Relaxed point defects in Mg6Ta10C15 (Im-3m)

Each is one defect in a periodic cell, named by the atoms that it adds and removes. Nearby atoms may have rearranged, and its site needn't be the most stable one. Unless it was free, the lattice is the bulk crystal's, which may come from another functional.

One interstitial H atom (C30HMg12Ta20, net moment 1.1 μB), relaxed in r2SCAN with the lattice free:
63
Lattice="-8.9373 0 0 0 -8.9373 0 -8.9373 -8.9373 8.9373" pbc="T T T"
Mg -6.678 -8.937 0.004
C -4.478 -8.937 0.004
Mg -2.279 -8.937 0.004
C -6.676 -6.666 0.004
Ta -4.478 -6.701 0.004
C -2.281 -6.666 0.004
Mg -0.01 -6.668 0.004
Ta -6.711 -4.469 0.004
C -4.478 -4.469 0.004
Ta -2.246 -4.469 0.004
C -0.01 -4.469 0.004
C -6.676 -2.272 0.004
C -2.281 -2.272 0.004
Mg -0.01 -2.269 0.004
Ta -4.478 -2.236 0.004
Ta -6.711 -11.173 2.24
Ta -2.246 -11.173 2.24
C -4.478 -11.138 2.204
Ta -4.478 -8.937 2.24
Ta -6.711 -6.701 2.24
C -4.478 -6.737 2.204
Ta -2.246 -6.701 2.24
Ta -8.947 -4.469 2.24
C -6.747 -4.469 2.204
Mg -4.478 -4.469 2.215
C -2.21 -4.469 2.204
C -8.947 -11.209 2.275
Mg -8.947 -8.937 2.273
C -6.676 -8.937 2.275
C -2.281 -8.937 2.275
C -8.947 -6.666 2.275
Mg -11.158 -13.406 4.472
C -8.947 -13.406 4.472
Mg -6.736 -13.406 4.472
H -4.478 -13.406 4.472
Ta -8.947 -11.173 4.472
C -11.148 -11.138 4.472
C -6.747 -11.138 4.472
Mg -4.478 -11.148 4.472
Ta -11.183 -8.937 4.472
C -8.947 -8.937 4.472
Ta -6.711 -8.937 4.472
C -4.478 -8.937 4.472
C -11.148 -6.737 4.472
Ta -8.947 -6.701 4.472
C -6.747 -6.737 4.472
Mg -4.478 -6.726 4.472
C -13.416 -15.674 6.741
Ta -11.183 -15.639 6.705
C -8.947 -15.603 6.67
Ta -6.711 -15.639 6.705
Mg -13.416 -13.406 6.73
C -11.148 -13.406 6.741
Ta -8.947 -13.406 6.705
C -6.747 -13.406 6.741
Ta -11.183 -11.173 6.705
C -8.947 -11.209 6.67
Ta -6.711 -11.173 6.705
C -13.416 -11.138 6.741
Ta -13.416 -8.937 6.705
C -11.219 -8.937 6.67
Mg -8.947 -8.937 6.672
C -6.676 -8.937 6.67
